Relaxed surfaces of La4Si4O13 (P21)

Miller indices refer to the conventional cell with roughly a = 5.5 Å, b = 8.7 Å, c = 14.2 Å, beta = 113.3°. A slab's termination, or an adsorbate's site, needn't be the most stable one. Unless it was free, the lattice is the bulk crystal's, which may come from another functional.

A (100) slab (24 La, 78 O and 24 Si atoms), relaxed in r2SCAN:
126
Lattice="8.6802 0 0 0 14.1646 0 0 0 30.7108" pbc="T T F"
O 3.095 3.296 8.195
La 2.665 5.674 8.254
O 1.161 10.345 8.35
La 1.49 12.762 8.267
O 2.341 0.709 8.419
O 2.256 7.883 8.875
Si 2.274 2.177 9.066
O 4.859 5.381 9.088
O 8.007 12.527 9.139
O 0.621 5.278 9.169
O 3.535 12.263 9.162
O 0.727 2.631 9.292
Si 2.129 9.439 9.341
La 5.252 2.93 9.515
La 7.695 10.072 9.709
O 5.466 10.462 9.873
Si 0.149 3.977 10.025
Si 3.907 10.863 9.956
O 5.62 0.765 10.236
O 7.249 3.779 10.204
O 7.542 7.751 10.154
O 3.065 2.157 10.519
O 2.916 5.687 10.66
Si 4.533 5.652 10.661
Si 8.251 12.995 10.707
O 1.181 13.292 10.694
O 1.24 9.382 10.761
La 1.014 6.922 11.234
O 5.135 7.027 11.239
La 3.436 13.887 11.153
Si 6.591 0.321 11.477
O 0.699 4.203 11.548
O 4.928 4.337 11.538
Si 6.653 7.545 11.487
O 3.603 11.266 11.529
O 8.009 11.613 11.591
O 6.624 8.923 12.32
O 7.486 6.469 12.413
O 5.595 13.479 12.366
O 6.868 1.565 12.48
La 2.743 3.654 12.769
La 7.203 3.972 12.882
La 1.483 10.789 12.867
La 5.745 11.072 12.924
O 3.182 1.206 13.264
O 1.209 8.366 13.353
O 2.199 5.977 13.464
O 2.53 12.877 13.459
O 5.237 3.293 14.138
O 3.752 10.171 14.146
Si 2.383 0.129 14.216
O 0.506 3.176 14.171
O 7.803 10.459 14.176
Si 2.164 7.376 14.29
O 0.824 0.531 14.421
La 5.472 0.769 14.503
La 7.648 7.912 14.541
Si 3.921 8.775 15.016
O 5.611 12.48 15.042
Si 0.233 1.881 15.121
O 7.508 5.423 15.069
O 5.489 8.399 15.192
O 3.013 3.802 15.255
O 7.353 1.68 15.455
O 1.149 11.248 15.519
O 3.168 0.059 15.642
Si 4.574 3.602 15.589
O 1.271 7.167 15.669
Si 8.261 10.872 15.695
La 1.132 4.714 16.208
La 3.308 11.735 16.17
O 5.164 4.952 16.29
Si 6.504 12.271 16.421
O 4.846 2.306 16.54
Si 6.723 5.353 16.495
O 3.463 9.188 16.535
O 0.897 2.189 16.573
O 8.092 9.476 16.565
O 6.539 13.67 17.247
O 6.87 6.77 17.252
O 7.522 4.276 17.446
O 5.549 11.281 17.357
La 2.863 1.51 17.829
La 1.405 8.575 17.787
La 5.823 8.858 17.844
La 7.083 1.828 17.942
O 2.528 3.918 18.231
O 1.255 6.168 18.344
O 3.146 13.178 18.298
O 2.284 10.724 18.391
O 3.669 8.033 19.12
O 0.588 1.145 19.173
O 5.039 1.279 19.163
Si 2.251 5.162 19.234
O 7.944 8.381 19.182
Si 2.312 12.102 19.224
O 0.795 12.62 19.471
La 5.354 12.725 19.476
La 7.776 5.76 19.557
O 5.521 6.355 20.017
Si 3.911 6.652 20.004
O 5.581 10.265 19.95
Si 0.193 13.995 20.05
O 7.256 13.96 20.05
O 7.405 3.326 20.192
O 2.909 1.704 20.506
O 1.28 4.717 20.475
O 3.202 11.896 20.557
Si 4.489 1.505 20.686
Si 8.247 8.784 20.755
O 1.126 9.185 20.838
La 3.354 9.575 21.001
La 0.912 2.552 21.196
O 5.067 2.852 21.419
Si 6.469 10.208 21.37
O 4.961 0.204 21.542
O 7.875 7.384 21.549
O 0.519 0.101 21.623
Si 6.614 3.306 21.644
O 3.667 7.12 21.571
O 6.596 11.763 21.836
O 6.681 4.773 22.291
La 5.83 6.885 22.444
O 5.502 9.302 22.361
O 7.435 2.186 22.516
La 7.005 13.973 22.457

A (10-2) slab (24 La, 78 O and 24 Si atoms), relaxed in r2SCAN with the first 50 atoms held:
126
Lattice="8.6802 0 0 0 14.0076 0 0 0 30.9809" pbc="T T F"
O 1.3 0.335 12.572
O 3.091 7.338 12.579
La 5.788 3.161 12.871
La 7.127 10.22 12.869
La 1.448 2.95 13.061
La 2.786 9.899 13.063
O 5.64 5.776 13.36
O 7.431 12.781 13.354
O 6.762 1.263 13.985
O 7.798 3.694 14.224
O 6.645 8.151 14.165
O 5.139 10.62 14.231
O 0.445 10.555 14.324
O 3.803 3.45 14.372
Si 6.646 13.727 14.418
Si 6.541 6.564 14.503
O 1.165 5.192 14.594
O 5.093 13.3 14.604
La 3.33 5.986 14.704
O 2.935 11.789 14.734
La 1.056 13.105 14.709
Si 8.281 5.058 15
O 1.218 1.62 15.129
O 3.139 8.531 15.149
Si 4.505 11.857 15.077
O 7.479 13.625 15.832
O 5.558 6.528 15.852
Si 0.165 10.299 15.904
Si 3.941 3.09 15.981
O 7.275 10.367 16.247
La 7.67 2.162 16.276
La 5.396 9.051 16.272
O 5.505 2.956 16.387
O 0.753 8.856 16.377
Si 2.201 1.584 16.478
O 8.143 4.698 16.609
Si 2.305 8.428 16.563
O 4.785 11.601 16.657
O 3.458 4.454 16.757
O 0.799 11.536 16.75
O 2.304 14.005 16.816
O 2.421 6.885 16.996
O 1.3 2.372 17.621
O 3.091 9.375 17.627
La 5.788 5.198 17.919
La 7.127 12.257 17.917
La 1.448 4.987 18.11
La 2.786 11.936 18.112
O 7.431 0.81 18.402
O 5.64 7.813 18.409
La 5.821 1.249 8.349
La 7.142 8.245 8.333
O 5.501 3.639 8.406
O 7.52 10.632 8.376
O 6.758 13.209 8.822
O 6.601 6.082 9.05
O 7.824 1.74 9.214
O 5.144 8.613 9.205
O 3.721 1.421 9.263
O 0.481 8.448 9.313
Si 6.682 11.676 9.305
Si 6.452 4.509 9.441
O 5.125 11.257 9.461
O 1.08 3.592 9.627
La 3.288 3.915 9.778
O 2.917 9.928 9.779
La 1.024 10.998 9.777
Si 8.267 3.13 9.977
Si 4.481 9.86 10.019
O 1.158 13.368 10.146
O 3.179 6.303 10.165
O 5.529 4.524 10.84
O 7.434 11.623 10.778
Si 3.892 0.996 10.851
Si 0.199 8.182 10.887
O 5.524 0.888 11.008
O 7.27 8.254 11.036
La 7.778 0.113 11.202
La 5.285 7.005 11.236
O 0.765 6.757 11.401
Si 2.173 13.491 11.436
Si 2.325 6.327 11.546
O 8.142 2.686 11.575
O 4.821 9.594 11.6
O 3.492 2.351 11.696
O 0.738 9.458 11.74
O 2.322 11.95 11.923
O 2.479 4.825 12.114
O 6.819 3.323 18.867
O 6.662 10.205 19.058
O 5.078 12.698 19.241
O 7.832 5.797 19.285
Si 6.665 1.821 19.435
O 3.802 5.462 19.406
O 0.481 12.562 19.381
Si 6.513 8.665 19.545
O 5.105 1.391 19.58
La 0.945 1.143 19.745
La 3.438 8.035 19.779
O 2.93 13.901 19.945
O 1.184 7.261 19.973
O 1.189 3.624 20.141
Si 8.233 7.152 20.13
Si 4.539 13.974 20.094
O 3.094 10.533 20.203
O 7.519 1.845 20.816
O 5.498 8.788 20.835
Si 3.927 5.018 21.003
Si 0.141 12.296 20.962
La 7.629 4.233 21.203
La 5.364 11.157 21.204
O 7.257 12.227 21.202
O 5.42 4.557 21.353
Si 2.112 3.639 21.539
O 0.784 10.899 21.52
O 8.061 6.727 21.718
Si 2.342 10.479 21.676
O 4.821 13.707 21.668
O 3.484 6.408 21.767
O 0.804 13.542 21.776
O 2.261 2.066 21.931
O 2.418 8.947 22.159
O 1.161 4.509 22.575
La 1.48 6.899 22.632
O 3.18 11.523 22.604
La 2.801 13.911 22.648

A (10-4) slab (24 La, 78 O and 24 Si atoms), relaxed in r2SCAN:
126
Lattice="8.6802 0 0 0 20.71 0 0 0 25.7718" pbc="T T F"
O 6.781 4.984 7.907
O 6.662 15.241 8.242
O 1.397 19.283 8.201
O 7.438 2.347 8.532
O 3.103 8.968 8.526
O 5.636 12.63 8.593
Si 0.442 18.118 8.565
O 7.585 18.347 8.626
O 1.148 5.515 8.718
O 7.965 9.007 8.71
O 3.478 15.798 8.754
Si 6.647 3.731 8.883
O 5.013 19.318 8.875
Si 3.76 7.616 9.005
O 5.326 7.667 9.143
Si 6.54 13.91 9.131
O 0.974 16.717 9.072
La 7.602 6.711 9.201
O 5.09 3.429 9.276
La 5.966 10.236 9.316
La 5.54 17.001 9.285
La 6.934 20.677 9.363
La 0.905 3.218 9.531
La 1.116 9.911 9.641
O 1.201 12.594 9.615
La 3.453 13.452 9.648
La 3.123 20.178 9.665
O 2.902 2.077 9.757
Si 2.431 16.414 9.818
Si 2.059 6.193 9.865
Si 8.373 12.854 10.207
Si 4.376 2.424 10.321
O 7.435 4.263 10.267
O 7.812 11.3 10.327
O 0.365 0.757 10.395
O 5.071 0.942 10.353
O 5.591 14.441 10.426
O 2.998 17.803 10.436
O 1.241 7.488 10.456
O 3.941 11.085 10.54
O 2.314 5.078 10.995
O 2.241 15.292 10.951
O 6.56 9.263 11.394
O 6.717 19.535 11.522
O 7.357 6.697 11.77
O 8.325 13.299 11.813
O 5.671 17.045 11.782
Si 0.104 1.35 11.881
O 4.514 2.931 11.868
O 0.81 2.831 11.963
O 7.222 1.673 12.142
O 1.155 9.858 12.088
Si 3.96 11.564 12.115
O 3.399 13.125 12.063
O 3.126 20.2 12.115
Si 6.566 7.987 12.363
Si 6.537 18.25 12.506
La 7.025 4.12 12.628
O 5.028 7.625 12.741
O 5.476 11.776 12.67
La 5.813 14.398 12.761
La 5.325 0.561 12.865
La 0.984 7.429 12.907
La 7.651 10.99 12.853
La 3.311 17.71 12.919
O 0.688 0.365 13.03
La 1.473 14.302 13.011
La 2.685 3.869 13.143
O 1.136 16.923 13.102
Si 2.197 10.45 13.266
Si 2.226 0.003 13.408
O 2.882 6.316 13.63
O 7.466 8.5 13.657
O 7.739 15.575 13.709
Si 8.3 17.136 13.657
O 5.496 18.842 13.684
O 5.15 5.159 13.808
O 0.174 5.059 13.904
Si 4.444 6.639 13.891
O 3.017 1.293 14.002
O 1.331 11.655 13.99
O 3.985 15.401 13.958
O 2.376 9.164 14.25
O 2.22 19.437 14.378
O 6.654 2.912 14.777
O 6.581 13.408 14.821
O 8.281 17.615 15.232
O 5.581 0.501 15.316
O 7.338 10.897 15.336
O 1.251 14.259 15.345
O 0.731 7.048 15.419
O 4.705 7.233 15.376
O 3.471 17.4 15.445
O 3.095 3.727 15.504
Si 0.036 5.566 15.45
Si 4.033 15.846 15.564
Si 6.399 1.797 15.907
O 7.242 5.913 16.015
Si 6.771 12.286 15.953
La 7.463 8.522 16.107
La 7.793 15.248 16.124
La 5.456 18.789 16.131
La 5.245 4.772 16.24
O 5.541 16.106 16.156
La 2.594 8.023 16.408
O 0.749 4.561 16.496
La 1.2 11.699 16.487
La 1.626 18.464 16.456
O 0.986 0.323 16.628
La 3.262 1.279 16.571
Si 2.2 14.789 16.641
O 5.314 11.983 16.7
Si 8.1 0.374 16.766
Si 2.307 4.259 16.888
O 0.673 9.382 16.897
O 7.819 12.902 17.018
O 5.488 2.475 17.054
O 3.245 10.353 17.146
O 3.625 19.693 17.062
O 3.098 5.643 17.24
Si 4.782 10.582 17.207
O 1.296 16.069 17.179
O 7.443 19.732 17.246
O 2.322 13.458 17.53
O 5.737 9.416 17.571
O 2.441 3.006 17.865
